Relaxed point defects in KNaAl2Si2Te2Se6 (P1)

Each is one defect in a periodic cell, named by the atoms that it adds and removes. Nearby atoms may have rearranged, and its site needn't be the most stable one. Unless it was free, the lattice is the bulk crystal's, which may come from another functional.

One interstitial Te atom (Al8K4Na4Se24Si8Te9, charge -1, atomic moments summing to 0.5 μB), relaxed in r2SCAN+rVV10:
57
Lattice="-0.2256 0.2274 12.3241 7.7255 -8.0557 6.1792 8.2306 8.2876 6.1624" pbc="T T T"
Se 2.651 -1.179 2.999
Al 3.874 0.066 4.651
Na 3.991 -4.114 5.737
Se 6.639 -5.166 6.068
Se 6.738 2.91 6.07
Se 2.639 1.383 6.218
Se 5.075 -1.227 6.277
Si 3.806 0.086 7.693
K 7.999 0.075 7.674
Al 7.999 4.114 7.723
Al 7.826 -3.982 7.763
Se 6.461 -2.668 9.235
Se 2.542 -1.128 9.156
Se 10.853 -1.009 9.185
Te 5.209 1.537 9.2
Se 6.776 5.497 9.26
Se 9.126 2.801 9.366
Se 8.918 -5.292 9.452
Na 11.771 -3.703 10.416
Al 12.201 0.312 10.689
Si 7.96 4.193 10.729
Si 7.682 -3.849 10.754
Al 3.747 0.11 10.815
Te 9.24 -2.52 12.18
Se 6.594 3.104 12.214
Se 6.305 -4.83 12.304
Se 2.497 1.481 12.327
Te 9.454 5.532 12.26
Se 13.082 -1.224 12.438
Se 10.764 1.449 12.355
Se 4.946 -1.122 12.481
K 15.884 0.21 13.5
K 7.844 0.299 13.717
Si 11.88 0.112 13.806
Si 3.698 0.249 13.826
Al 7.725 -3.736 13.935
Al 7.87 4.263 13.896
Se 10.543 -1.095 15.229
Te 5.068 1.731 15.34
Te 13.239 1.579 15.368
Se 9.005 -5.002 15.5
Se 6.549 -2.388 15.516
Se 9.13 2.954 15.465
Se 6.599 5.483 15.486
Na 11.732 -3.704 16.682
Si 7.748 -3.731 16.921
Al 11.694 0.101 16.943
Si 7.872 4.224 16.901
Na 11.806 3.942 17.209
K 15.581 0.441 17.932
Se 12.86 -1.286 18.444
Se 10.451 1.474 18.389
Te 9.377 5.583 18.399
Te 9.237 -2.491 18.511
Si 11.936 0.38 19.94
Te 12.343 2.848 21.475
Te 14.328 0.835 21.689

One interstitial Na atom (Al8K4Na5Se24Si8Te8, charge +1), relaxed in r2SCAN+rVV10:
57
Lattice="-0.2256 0.2274 12.3241 7.7255 -8.0557 6.1792 8.2306 8.2876 6.1624" pbc="T T T"
Se 2.76 -1.245 3.048
Na 3.876 -4.004 4.421
Al 3.916 0.067 4.696
Na 4.194 4.183 4.72
Se 6.487 -5.18 6.079
Se 6.76 3.003 6.094
Se 2.683 1.409 6.24
Se 5.158 -1.196 6.298
Al 7.741 -3.966 7.736
Si 3.919 0.126 7.692
K 7.987 0.131 7.75
Al 8.062 4.204 7.739
K 8.203 8.295 7.705
Se 10.754 -1.238 9.199
Se 2.651 -1.096 9.178
Te 5.255 1.608 9.239
Se 9.01 -5.239 9.343
Se 6.482 -2.687 9.323
Se 6.753 5.493 9.292
Se 9.266 2.927 9.367
Na 3.734 -3.841 10.565
Si 7.741 -3.959 10.75
Si 8.004 4.241 10.751
Al 11.891 0.081 10.864
Al 3.794 0.189 10.853
Se 6.383 -5.09 12.217
Se 6.7 3.076 12.25
Te 9.21 -2.597 12.275
Te 9.517 5.568 12.254
Se 10.613 1.437 12.358
Se 2.519 1.479 12.417
Se 13.073 -1.181 12.531
Se 4.999 -1.116 12.46
Na 3.982 4.094 13.194
K 7.828 0.239 13.816
K 8.11 8.39 13.779
Al 7.615 -3.906 13.902
Si 3.766 0.2 13.863
Si 11.817 0.218 13.861
Al 7.982 4.267 13.912
Na 11.554 -3.685 14.855
Se 10.529 -0.98 15.36
Te 5.128 1.719 15.365
Te 13.179 1.669 15.395
Se 6.631 5.559 15.433
Se 8.86 -5.172 15.522
Se 6.353 -2.598 15.46
Se 9.16 3.006 15.566
Si 7.611 -3.845 16.912
Si 7.885 4.341 16.916
Al 11.772 0.218 17.042
Te 9.071 -2.441 18.393
Te 9.378 5.711 18.395
Se 12.994 -1.08 18.642
Se 10.526 1.529 18.596
Si 11.764 0.266 20.041
Te 13.118 1.732 21.569

One interstitial Al atom (Al9K4Na4Se24Si8Te8, charge +3), loosely relaxed in r2SCAN+rVV10:
57
Lattice="-0.2256 0.2274 12.3241 7.7255 -8.0557 6.1792 8.2306 8.2876 6.1624" pbc="T T T"
Se 2.758 -1.095 2.973
Na 4.193 -3.681 4.503
Al 3.766 0.352 4.576
Na 4.032 4.139 5.312
Se 5.195 -0.931 6.015
Se 6.682 2.883 6.04
Se 6.676 -5.179 6.101
Se 2.638 1.548 6.275
Si 3.975 0.198 7.59
K 8.047 -0.049 7.735
Al 7.952 4.177 7.663
Al 7.889 -4.123 7.869
Se 2.754 -1.157 8.992
Se 6.509 -2.729 9.232
Se 10.874 -1.345 9.207
Te 5.344 1.568 9.195
Se 6.685 5.594 9.169
Se 9.12 2.963 9.377
Se 8.859 -5.425 9.588
Na 3.782 -3.811 10.536
Al 3.795 0.143 10.727
Si 7.925 4.412 10.65
Si 7.64 -3.935 10.825
Al 11.897 0.058 10.924
Te 9.106 -2.463 12.236
Se 2.315 1.361 12.151
Se 6.467 3.333 12.225
Te 9.503 5.647 12.165
Se 6.253 -4.913 12.375
Se 10.564 1.387 12.39
Se 4.978 -1.029 12.461
Se 13.023 -1.231 12.581
Al 4.751 4.723 13.609
Si 3.613 0.319 13.668
K 7.625 -7.852 13.801
K 15.851 0.217 13.817
Al 8.058 4.325 13.835
Si 11.746 0.163 13.91
K 7.688 0.318 13.874
Al 7.681 -3.795 13.964
Te 4.796 2.167 15.05
Se 6.549 5.574 15.32
Se 8.983 -5.218 15.428
Na 11.612 -3.716 15.407
Se 10.424 -1.041 15.392
Te 13.118 1.602 15.46
Se 9.063 2.947 15.47
Se 6.731 -2.468 15.731
Si 7.768 4.209 16.864
Si 7.934 -3.955 16.999
Al 11.63 0.175 17.037
Te 9.23 5.678 18.246
Te 9.612 -2.82 18.672
Se 13.031 -1.076 18.68
Se 10.517 1.511 18.659
Si 11.775 0.319 20.124
Te 13.105 1.77 21.653

One interstitial Al atom (Al9K4Na4Se24Si8Te8, charge +2, atomic moments summing to 0.5 μB), loosely relaxed in r2SCAN+rVV10:
57
Lattice="-0.2256 0.2274 12.3241 7.7255 -8.0557 6.1792 8.2306 8.2876 6.1624" pbc="T T T"
Se 2.75 -1.166 2.991
Na 4.109 -3.725 4.526
Al 3.873 0.189 4.613
Na 4.015 4.06 5.103
Se 6.576 -5.156 6.075
Se 5.193 -1.096 6.15
Se 6.708 2.927 6.052
Se 2.669 1.444 6.242
Si 3.951 0.132 7.632
K 8.029 -0.002 7.712
Al 7.977 4.181 7.698
Al 7.841 -4.053 7.794
Se 2.699 -1.153 9.076
Se 6.486 -2.711 9.246
Se 10.848 -1.291 9.181
Te 5.313 1.548 9.205
Se 6.694 5.57 9.205
Se 9.142 2.948 9.393
Se 8.924 -5.342 9.484
Na 3.791 -3.803 10.549
Si 7.934 4.374 10.69
Si 7.666 -3.941 10.776
Al 3.78 0.151 10.786
Al 11.888 0.087 10.894
Te 9.13 -2.507 12.235
Te 9.504 5.647 12.182
Se 6.281 -4.978 12.292
Se 2.413 1.43 12.258
Se 6.518 3.303 12.259
Se 10.573 1.416 12.377
Se 13.026 -1.207 12.547
Se 4.986 -1.075 12.457
Si 3.678 0.276 13.745
Al 4.701 4.766 13.662
K 7.64 -7.845 13.828
K 15.884 0.24 13.805
K 7.735 0.294 13.831
Al 7.621 -3.814 13.918
Si 11.766 0.185 13.882
Al 8.063 4.33 13.864
Te 4.967 1.93 15.212
Se 10.458 -1.007 15.382
Te 13.141 1.637 15.417
Se 6.635 5.616 15.376
Se 8.897 -5.162 15.458
Na 11.569 -3.729 15.466
Se 9.104 2.97 15.499
Se 6.53 -2.478 15.582
Si 7.826 4.255 16.891
Si 7.765 -3.85 16.952
Al 11.678 0.218 17.025
Te 9.299 5.674 18.324
Te 9.37 -2.651 18.521
Se 10.521 1.542 18.627
Se 13.069 -0.998 18.658
Si 11.78 0.345 20.091
Te 13.1 1.798 21.629

One interstitial Si atom (Al8K4Na4Se24Si9Te8, charge +4), loosely relaxed in r2SCAN+rVV10:
57
Lattice="-0.2256 0.2274 12.3241 7.7255 -8.0557 6.1792 8.2306 8.2876 6.1624" pbc="T T T"
Se 2.473 -0.806 3.037
Na 3.777 -3.654 3.94
Al 4.043 0.172 4.648
Si 0.728 0.715 4.613
Se 6.34 -5.119 6.006
Se 6.9 3.015 6.044
Se 5.019 -1.316 6.21
Se 2.574 1.424 6.188
K 7.932 0.196 7.636
Al 7.533 -4.041 7.729
Si 3.824 -0.051 7.682
Al 8.171 4.217 7.703
Te 5.129 1.6 9.038
Se 6.694 5.527 9.116
Se 2.664 -1.235 9.22
Se 10.643 -0.941 9.221
Se 9.019 -5.311 9.384
Se 6.297 -2.871 9.408
Se 9.318 3.075 9.499
Na 11.943 -3.648 10.704
Si 7.885 4.39 10.667
Si 7.726 -3.95 10.806
Al 3.798 0.208 10.822
Al 11.887 0.278 10.891
Te 9.123 6.091 12.123
Te 9.183 -2.54 12.225
Se 6.575 3.286 12.172
Se 6.665 -5.384 12.264
Se 13.046 -1.28 12.335
Se 2.565 1.708 12.257
Se 4.918 -0.975 12.586
Se 10.856 1.531 12.667
K 15.888 0.252 12.978
K 7.886 0.343 13.828
Si 3.715 0.529 13.802
Al 7.769 -3.906 13.945
Si 11.989 -0.019 13.893
Al 7.728 4.534 13.862
K 7.573 -7.884 14.553
Se 9.141 3.231 15.31
Se 6.438 -2.536 15.404
Se 10.665 -1.146 15.387
Te 5.142 1.885 15.37
Te 13.618 1.219 15.482
Se 8.967 -5.06 15.637
Se 6.576 5.704 15.573
Na 11.854 4.107 16.592
Na 11.624 -3.777 16.918
Si 7.968 4.419 16.886
Si 7.595 -3.768 16.959
Al 11.781 0.128 17.071
Se 10.511 1.613 18.415
Te 9.578 5.645 18.387
Te 9.022 -2.49 18.602
Se 12.976 -0.993 18.791
Si 11.685 0.469 20.03
Te 12.963 2.015 21.539

Se in place of one K atom (Al8K3Na4Se25Si8Te8, charge +1), loosely relaxed in r2SCAN+rVV10:
56
Lattice="-0.2256 0.2274 12.3241 7.7255 -8.0557 6.1792 8.2306 8.2876 6.1624" pbc="T T T"
Se 2.551 -1.314 3.146
Na 3.837 -3.84 4.37
Al 3.813 0.024 4.705
Se 6.691 -5.325 6.1
Se 6.567 3.104 6.115
Se 8.185 8.135 6.139
Se 5.114 -1.237 6.283
Se 2.628 1.343 6.293
K 7.962 0.143 7.566
Si 3.857 0.046 7.707
Al 7.952 -4.089 7.768
Al 7.737 4.271 7.857
Se 6.652 -2.664 9.21
Se 2.584 -1.255 9.152
Se 10.719 -0.927 9.262
Te 5.203 1.445 9.332
Se 9.128 2.998 9.322
Se 9.088 -5.282 9.48
Se 6.597 5.562 9.464
Na 3.936 -3.852 10.044
Na 11.641 -3.78 10.181
Si 7.835 -3.866 10.767
Al 11.989 0.375 10.826
Si 7.915 4.252 10.811
Al 3.693 -0.009 10.866
Se 6.418 -4.92 12.232
Te 9.306 -2.493 12.283
Se 6.621 3.079 12.3
Te 9.442 5.566 12.309
Se 13.371 -0.902 12.4
Se 2.194 1.195 12.383
Se 4.836 -1.254 12.546
Se 10.808 1.617 12.479
K 7.556 -7.884 13.831
Al 7.732 -3.819 13.909
Si 3.548 0.036 13.92
K 7.873 0.287 13.9
Si 12.099 0.391 13.905
Al 7.854 4.323 13.942
Se 10.78 -0.9 15.278
Te 4.93 1.649 15.272
Se 6.487 5.657 15.429
Se 8.97 -5.16 15.478
Te 13.554 1.645 15.477
Se 6.477 -2.58 15.551
Se 9.049 3.149 15.68
Na 11.652 -3.723 16.339
Si 7.764 -3.877 16.933
Si 7.66 4.443 16.939
Al 11.888 0.354 17.023
Te 9.292 -2.571 18.434
Se 10.507 1.651 18.493
Te 9.068 5.925 18.525
Se 12.972 -0.943 18.711
Si 11.73 0.458 20.013
Te 13.087 2.026 21.452

Se in place of one K atom (Al8K3Na4Se25Si8Te8, charge -1), loosely relaxed in r2SCAN+rVV10:
56
Lattice="-0.2256 0.2274 12.3241 7.7255 -8.0557 6.1792 8.2306 8.2876 6.1624" pbc="T T T"
Se 2.672 -1.248 2.999
Na 3.983 -3.729 4.395
Al 3.875 0.033 4.637
Se 6.334 -5.128 5.843
Se 6.72 3.013 6.012
Se 5.142 -1.255 6.228
Se 2.639 1.304 6.233
Si 3.892 0.031 7.651
K 7.965 -0.007 7.654
K -0.097 0.134 7.743
Al 7.946 4.264 7.68
Al 7.664 -4.586 7.844
Se 7.054 -6.728 8.968
Se 10.82 -1.147 9.038
Se 2.677 -1.241 9.138
Se 6.548 -2.889 9.237
Te 5.252 1.503 9.182
Se 9.179 2.955 9.269
Se 6.623 5.477 9.254
Se 9.54 -4.954 9.497
Si 7.929 -3.921 10.728
Al 11.893 0.192 10.71
Si 7.912 4.246 10.669
Na 11.975 -3.716 10.819
Al 3.761 0.112 10.805
Na 3.866 4.097 10.753
Na 3.985 -3.69 11.198
Se 6.566 -5.074 12.212
Se 10.432 1.361 12.2
Se 6.585 3.112 12.177
Te 9.432 5.566 12.184
Te 9.258 -2.452 12.261
Se 2.415 1.359 12.317
Se 4.997 -1.119 12.449
Se 13.139 -1.018 12.371
Si 11.685 0.134 13.654
Si 3.672 0.194 13.815
K 7.767 0.264 13.831
Al 7.873 4.288 13.831
Al 7.737 -3.809 13.88
Te 12.805 1.952 15.085
Se 10.561 -1.035 15.296
Te 5.056 1.69 15.305
Se 6.463 -2.468 15.403
Se 6.593 5.598 15.375
Se 8.896 -5.109 15.511
Se 9.066 3.014 15.468
Si 7.604 -3.789 16.895
Al 11.709 0.31 16.905
Si 7.853 4.372 16.861
Te 9.239 5.816 18.356
Se 13.076 -0.839 18.461
Se 10.442 1.602 18.452
Te 9.077 -2.721 18.57
Si 11.768 0.399 19.89
Te 13.049 1.922 21.424

Se in place of one K atom (Al8K3Na4Se25Si8Te8, charge -3), relaxed in r2SCAN+rVV10:
56
Lattice="-0.2256 0.2274 12.3241 7.7255 -8.0557 6.1792 8.2306 8.2876 6.1624" pbc="T T T"
Se 2.883 -1.22 3.098
Na 3.795 -3.884 4.237
Na 4.609 4.433 4.65
Al 4.011 0.073 4.709
Se 6.384 -5.096 5.978
Se 6.899 3.067 6.006
Se 2.658 1.327 6.25
Se 5.161 -1.238 6.358
K 7.95 0.227 7.605
Al 7.923 4.51 7.628
Al 7.693 -4.112 7.737
Si 3.886 0.088 7.719
Se 8.144 8.222 7.908
Se 10.681 -1.127 9.095
Se 2.611 -1.099 9.235
Te 5.251 1.571 9.208
Se 9.252 3.119 9.178
Se 6.474 -2.698 9.276
Se 8.835 -5.395 9.371
Se 6.458 5.356 9.361
Si 7.745 -3.95 10.723
Si 7.909 4.221 10.657
Al 11.832 0.146 10.785
Na 4.01 4.178 10.816
Al 3.834 0.175 10.897
Te 9.285 -2.615 12.209
Se 6.674 3.003 12.173
Te 9.433 5.565 12.163
Se 6.388 -5.017 12.258
Se 10.58 1.465 12.312
Se 13.091 -1.087 12.357
Se 2.652 1.565 12.4
Se 5.02 -1.123 12.502
K 7.84 0.199 13.767
Si 11.848 0.21 13.77
K 8.071 8.374 13.807
Al 7.699 -3.85 13.875
Si 3.805 0.259 13.888
Al 7.965 4.172 13.853
Se 10.606 -1.044 15.278
Te 13.213 1.673 15.307
Se 9.137 2.773 15.329
Se 6.423 -2.501 15.402
Te 5.169 1.772 15.396
Se 6.844 5.578 15.381
Se 8.855 -5.126 15.539
Na 11.57 4.296 16.163
Si 7.579 -3.783 16.904
Al 11.723 0.324 16.909
Si 8.3 4.445 16.942
Te 9.083 -2.519 18.458
Se 10.438 1.606 18.474
Se 12.944 -0.954 18.556
Te 8.853 6.668 18.673
Si 11.686 0.361 19.93
Te 13.029 1.837 21.462

Se in place of one K atom (Al8K3Na4Se25Si8Te8, charge -2, atomic moments summing to 0.6 μB), relaxed in r2SCAN+rVV10:
56
Lattice="-0.2256 0.2274 12.3241 7.7255 -8.0557 6.1792 8.2306 8.2876 6.1624" pbc="T T T"
Se 2.946 -1.223 3.035
Na 4.389 4.381 4.614
Al 4.021 0.097 4.687
Se 6.484 -5.184 6.041
Se 6.812 3.054 5.954
Se 2.652 1.319 6.225
Se 5.149 -1.254 6.312
K 7.959 0.25 7.519
Al 7.767 -4.067 7.738
Si 3.877 0.065 7.689
Al 7.771 4.437 7.665
Se 8.452 7.964 8.433
Se 10.646 -1.06 9.1
Se 6.489 -2.673 9.245
Se 2.604 -1.137 9.199
Te 5.242 1.536 9.174
Se 9.169 3.113 9.182
Se 8.978 -5.239 9.414
Se 6.263 5.227 9.38
Na 11.935 4.349 10.357
Si 7.742 -3.889 10.741
Si 7.833 4.223 10.663
Al 11.821 0.198 10.778
Al 3.839 0.134 10.853
Na 3.995 4.006 11.049
Te 9.357 5.649 12.085
Se 6.38 -4.994 12.228
Te 9.231 -2.537 12.244
Se 6.709 2.979 12.236
Se 13.028 -1.123 12.331
Se 2.59 1.488 12.358
Se 10.616 1.523 12.352
Se 5.094 -1.084 12.471
Si 11.851 0.196 13.767
Si 3.86 0.284 13.83
Al 7.974 4.271 13.843
Al 7.666 -3.837 13.885
K 7.884 0.273 13.902
Se 10.604 -1.01 15.285
Te 13.344 1.554 15.269
Se 6.717 5.607 15.337
Te 5.149 1.822 15.369
Se 9.235 3.018 15.412
Se 8.857 -5.135 15.51
Se 6.387 -2.54 15.454
Na 11.901 4.352 15.783
Si 7.601 -3.826 16.913
Al 11.792 0.291 16.916
Si 8.121 4.533 16.925
Te 9.111 -2.499 18.421
Se 10.506 1.634 18.426
Se 12.954 -0.977 18.592
Te 8.781 6.509 18.686
Si 11.69 0.382 19.926
K 15.788 0.357 19.999
Te 13.026 1.867 21.461

Se in place of one Na atom (Al8K4Na3Se25Si8Te8, charge +1), loosely relaxed in r2SCAN+rVV10:
56
Lattice="-0.2256 0.2274 12.3241 7.7255 -8.0557 6.1792 8.2306 8.2876 6.1624" pbc="T T T"
Se 2.654 -1.223 3.058
Na 3.873 -4.017 4.512
Al 3.743 0.049 4.773
Se 6.533 -5.076 6.105
Se 6.645 2.937 6.188
Se 5.109 -1.185 6.279
Se 2.602 1.409 6.301
Al 7.866 -3.868 7.695
Si 3.872 0.123 7.706
K 8.008 0.162 7.713
Al 7.983 4.202 7.743
Se 10.808 -1.168 9.166
Se 2.632 -1.139 9.19
Se 9.213 -5.133 9.306
Se 6.644 -2.615 9.325
Te 5.239 1.562 9.256
Se 6.748 5.531 9.315
Se 9.275 2.99 9.365
Na 3.76 -3.765 10.617
Si 7.927 -3.821 10.793
Si 7.979 4.258 10.764
Al 11.949 0.131 10.866
Al 3.756 0.171 10.855
Se 6.518 -4.999 12.171
Se 6.574 3.099 12.183
Te 9.417 -2.582 12.328
Se 10.64 1.505 12.332
Se 2.441 1.478 12.382
Te 9.45 5.547 12.353
Se 4.918 -1.133 12.51
Se 13.134 -1.073 12.53
K 7.826 0.228 13.677
K 7.59 -7.894 13.811
Si 3.616 0.19 13.817
Si 11.88 0.316 13.84
Al 7.729 -3.809 13.89
K 15.872 0.292 13.85
Al 7.834 4.196 13.882
Se 10.604 -0.874 15.347
Se 6.375 -2.533 15.431
Te 5.001 1.727 15.398
Te 13.196 1.849 15.365
Se 3.91 4.16 15.358
Se 6.324 5.375 15.434
Se 8.881 -5.104 15.555
Se 8.963 2.923 15.561
Na 11.683 -3.625 16.447
Si 7.638 -3.748 16.909
Al 11.805 0.375 17.009
Si 7.692 4.201 16.967
Te 9.194 5.718 18.281
Te 9.172 -2.383 18.354
Se 13.04 -0.941 18.585
Se 10.543 1.645 18.592
Si 11.805 0.361 19.998
Te 13.15 1.808 21.553

Se in place of one Na atom (Al8K4Na3Se25Si8Te8, charge -1), relaxed in r2SCAN+rVV10:
56
Lattice="-0.2256 0.2274 12.3241 7.7255 -8.0557 6.1792 8.2306 8.2876 6.1624" pbc="T T T"
K 0.027 0.046 1.854
Se 2.811 -1.472 2.965
Al 3.866 -0.092 4.632
Na 3.932 -3.974 4.862
Se 6.665 -5.173 6.032
Se 6.636 3.009 6.035
Se 5.154 -1.364 6.227
Se 2.451 0.963 6.224
Si 3.824 -0.137 7.642
K 7.972 0.111 7.569
Al 7.899 -3.953 7.705
Al 7.93 4.172 7.691
Te 5.156 1.429 9.122
Se 6.542 -2.657 9.219
Se 2.687 -1.401 9.199
Se 10.811 -0.971 9.153
Se 9.117 2.87 9.309
Se 6.659 5.47 9.265
Se 9.074 -5.216 9.371
Si 7.736 -3.946 10.661
Si 7.876 4.169 10.724
Al 3.792 0.012 10.813
Al 11.95 0.333 10.801
Se 11.347 -3.675 12.125
Se 6.412 -5.024 12.208
Te 9.185 -2.433 12.169
Se 6.55 3.07 12.218
Te 9.357 5.575 12.181
Se 2.462 1.252 12.335
Se 10.576 1.606 12.312
Se 5.086 -1.188 12.438
Se 13.34 -0.655 12.464
Si 3.761 0.099 13.823
Si 11.912 0.492 13.791
Al 7.648 -3.827 13.884
Al 7.817 4.296 13.859
K 7.806 0.362 13.953
K 8.068 8.327 14.147
Na 11.65 -3.667 14.94
Se 10.676 -0.805 15.266
Te 4.906 1.722 15.347
Se 8.966 -5.078 15.432
Te 13.139 2.008 15.364
Se 6.482 5.577 15.372
Se 6.478 -2.5 15.485
Se 9.044 3.074 15.525
Si 7.774 -3.764 16.905
Si 7.721 4.389 16.86
Al 11.8 0.455 16.978
Na 11.865 4.418 17.145
Te 9.324 -2.51 18.402
Te 9.182 5.778 18.373
Se 10.457 1.727 18.498
Se 13.039 -0.757 18.602
Si 11.743 0.531 19.98
Te 13.052 2.083 21.469

Se in place of one Na atom (Al8K4Na3Se25Si8Te8, charge -3), loosely relaxed in r2SCAN+rVV10:
56
Lattice="-0.2256 0.2274 12.3241 7.7255 -8.0557 6.1792 8.2306 8.2876 6.1624" pbc="T T T"
K 0.066 0.058 1.448
Se 2.805 -1.139 2.914
Na 3.81 -3.672 4.202
Al 3.818 0.351 4.504
Se 3.996 4.088 4.848
Se 6.407 -5.158 6.011
Se 5.15 -1.018 6.065
Se 7.017 2.884 6.12
Se 2.375 1.225 6.225
Si 3.8 0.085 7.537
Al 7.689 -4.033 7.715
Al 8.187 4.157 7.721
K 8.032 0.087 7.766
Se 10.904 -1.296 9.098
Se 2.676 -1.24 9.056
Te 5.178 1.569 9.068
Se 6.44 -2.67 9.219
Se 6.811 5.442 9.234
Se 8.878 -5.279 9.329
Se 9.358 2.924 9.418
Si 7.693 -3.911 10.715
Na 3.878 -3.77 10.739
Al 3.854 0.03 10.742
Si 8.035 4.25 10.745
Al 11.89 0.039 10.818
Na 3.851 3.981 10.758
Se 6.342 -5.083 12.195
Te 9.066 -2.466 12.246
Se 5.029 -1.357 12.223
Se 2.685 1.419 12.25
Se 6.663 3.171 12.239
Te 9.52 5.626 12.213
Se 10.521 1.335 12.323
Se 13.145 -1.081 12.506
Al 7.537 -3.778 13.829
Si 11.835 0.224 13.818
Si 4.131 0.282 13.807
Al 7.993 4.342 13.903
K 7.595 0.331 13.965
K 8.047 8.386 13.98
Te 13.153 1.773 15.304
Se 10.618 -1.009 15.353
Se 8.781 -5.078 15.456
Se 6.276 -2.521 15.454
Te 4.667 2.553 15.537
Se 9.199 3.004 15.48
Se 6.788 5.648 15.473
Si 7.544 -3.798 16.877
Si 7.971 4.318 16.915
Al 11.778 0.325 16.971
Te 9.069 -2.507 18.397
Te 9.468 5.726 18.383
Se 10.492 1.628 18.496
Se 13.03 -0.904 18.578
Si 11.722 0.377 19.986
Te 13.016 1.877 21.554

Se in place of one Na atom (Al8K4Na3Se25Si8Te8, charge -2, atomic moments summing to 0.6 μB), relaxed in r2SCAN+rVV10:
56
Lattice="-0.2256 0.2274 12.3241 7.7255 -8.0557 6.1792 8.2306 8.2876 6.1624" pbc="T T T"
K 0.016 0.04 1.459
Se 2.822 -1.215 2.872
Na 3.851 -3.745 4.236
Al 3.765 0.242 4.526
Se 4.401 3.832 5.205
Se 6.397 -5.11 6.004
Se 5.119 -1.029 6.104
Se 7.072 2.923 6.062
Se 2.253 1.12 6.167
Si 3.739 0.102 7.529
Al 7.695 -3.984 7.693
Al 8.222 4.208 7.701
K 7.934 0.136 7.753
Te 5.078 1.671 8.998
Se 2.676 -1.231 9.079
Se 10.727 -1.144 9.142
Se 6.473 -2.637 9.242
Se 6.82 5.459 9.202
Se 8.874 -5.277 9.292
Se 9.351 2.92 9.375
Si 7.713 -3.919 10.703
Na 3.902 -3.739 10.687
Al 3.851 0.103 10.707
Si 8.037 4.247 10.703
Al 11.829 0.128 10.846
Na 3.856 3.945 11.007
Se 6.354 -5.055 12.191
Te 9.176 -2.554 12.208
Se 5.093 -1.21 12.229
Se 2.598 1.408 12.237
Se 6.68 3.149 12.201
Te 9.521 5.612 12.172
Se 10.516 1.443 12.363
Se 13.076 -1.051 12.498
Al 7.613 -3.818 13.825
Si 4.031 0.288 13.77
Si 11.811 0.276 13.839
K 7.647 0.329 13.946
Al 8.014 4.324 13.857
K 8.011 8.335 14.024
Se 10.579 -0.969 15.343
Se 6.329 -2.513 15.393
Te 13.172 1.761 15.356
Se 9.262 3.036 15.446
Se 6.767 5.603 15.422
Se 8.795 -5.107 15.483
Te 4.715 2.335 15.508
Si 7.555 -3.781 16.859
Si 8.04 4.364 16.853
Al 11.751 0.314 16.99
Te 9.056 -2.456 18.377
Te 9.498 5.767 18.35
Se 10.466 1.609 18.531
Se 12.968 -0.954 18.612
Si 11.696 0.364 20.003
Te 13.018 1.856 21.547

Se in place of one Al atom (Al7K4Na4Se25Si8Te8, charge +1), relaxed in r2SCAN+rVV10:
56
Lattice="-0.2256 0.2274 12.3241 7.7255 -8.0557 6.1792 8.2306 8.2876 6.1624" pbc="T T T"
Se 2.73 -1.228 3.042
Na 4.024 -3.916 4.256
Al 3.918 0.064 4.686
Se 6.474 -5.128 6.05
Se 6.767 3.011 6.082
Se 2.613 1.356 6.21
Se 5.07 -1.263 6.307
Al 7.776 -3.975 7.721
Si 3.838 0.097 7.676
K 7.95 0.107 7.662
Al 8.071 4.196 7.707
Se 2.6 -1.108 9.199
Se 10.715 -1.128 9.16
Te 5.207 1.609 9.177
Se 6.755 5.51 9.215
Se 6.514 -2.648 9.278
Se 9.314 2.925 9.305
Se 8.975 -5.257 9.36
Na 11.695 -3.901 10.56
Si 7.95 4.177 10.608
Si 7.74 -3.915 10.741
Na 3.944 -3.696 10.655
Al 3.774 0.198 10.846
Al 11.853 0.176 10.831
Se 6.564 2.963 11.941
Se 6.368 -5.019 12.222
Te 9.247 -2.585 12.244
Te 9.415 5.538 12.19
Se 2.502 1.486 12.4
Se 10.577 1.486 12.367
Se 5.003 -1.081 12.461
Se 13.075 -1.093 12.45
K 7.579 -7.873 13.807
Si 3.748 0.241 13.849
K 7.841 0.231 13.822
Si 11.826 0.251 13.828
K 15.899 0.283 13.808
Al 7.663 -3.855 13.886
Se 7.736 4.331 13.877
Se 10.593 -0.991 15.334
Te 13.159 1.758 15.346
Se 6.403 -2.527 15.44
Te 5.123 1.721 15.366
Se 8.866 -5.137 15.518
Se 9.132 3.152 15.566
Se 6.623 5.802 15.691
Na 11.582 -3.702 16.506
Si 7.629 -3.798 16.907
Al 11.785 0.285 16.99
Si 7.885 4.445 17.032
Te 9.142 -2.481 18.406
Se 10.487 1.585 18.516
Te 9.466 5.72 18.454
Se 13 -0.993 18.611
Si 11.731 0.333 19.983
Te 13.076 1.815 21.511

Se in place of one Si atom (Al8K4Na4Se25Si7Te8, charge +2), relaxed in r2SCAN+rVV10:
56
Lattice="-0.2256 0.2274 12.3241 7.7255 -8.0557 6.1792 8.2306 8.2876 6.1624" pbc="T T T"
Se 2.74 -1.227 3.009
Na 4.385 4.093 4.317
Na 3.723 -3.871 4.385
Al 3.925 0.035 4.675
Se 6.604 -5.184 5.777
Se 6.735 3.071 6.138
Se 2.655 1.39 6.173
Se 5.089 -1.241 6.338
K 8.213 8.241 7.543
Al 7.815 -4.072 7.6
K 7.919 0.16 7.585
Si 3.859 0.158 7.679
Al 8.04 4.223 7.808
Se 8.943 -5.431 9.228
Se 6.581 -2.73 9.178
Se 2.563 -1.023 9.182
Te 5.235 1.626 9.2
Se 9.244 2.928 9.433
Se 6.783 5.55 9.387
Se 10.188 -1.468 9.889
Na 3.662 -3.69 10.143
Na 4.142 4.398 10.528
Si 7.742 -4.085 10.591
Al 3.799 0.21 10.835
Si 8.01 4.26 10.834
Al 11.706 0.009 11.043
Te 9.458 -2.8 12.049
Se 6.286 -4.979 12.128
Se 6.622 3.164 12.3
Te 9.51 5.597 12.335
Se 5.003 -1.121 12.417
Se 2.555 1.507 12.396
Se 10.617 1.537 12.478
Se 13.056 -1.182 12.582
K 7.849 0.272 13.675
K 7.614 -7.819 13.812
Al 7.292 -3.663 13.808
Si 3.781 0.217 13.834
Si 11.844 0.241 13.897
Al 7.931 4.309 13.963
Se 8.894 -4.794 15.167
Te 13.257 1.771 15.295
Se 10.558 -0.961 15.377
Te 5.196 1.63 15.372
Se 6.282 -2.346 15.456
Se 6.682 5.655 15.509
Se 9.136 3.022 15.629
Si 7.684 -3.637 16.752
Al 11.778 0.4 16.888
Si 7.899 4.388 16.995
Te 9.196 -2.467 18.388
Se 10.534 1.757 18.438
Se 13.035 -0.878 18.513
Te 9.452 5.656 18.483
Se 11.535 0.245 19.997
Te 12.954 1.656 21.675
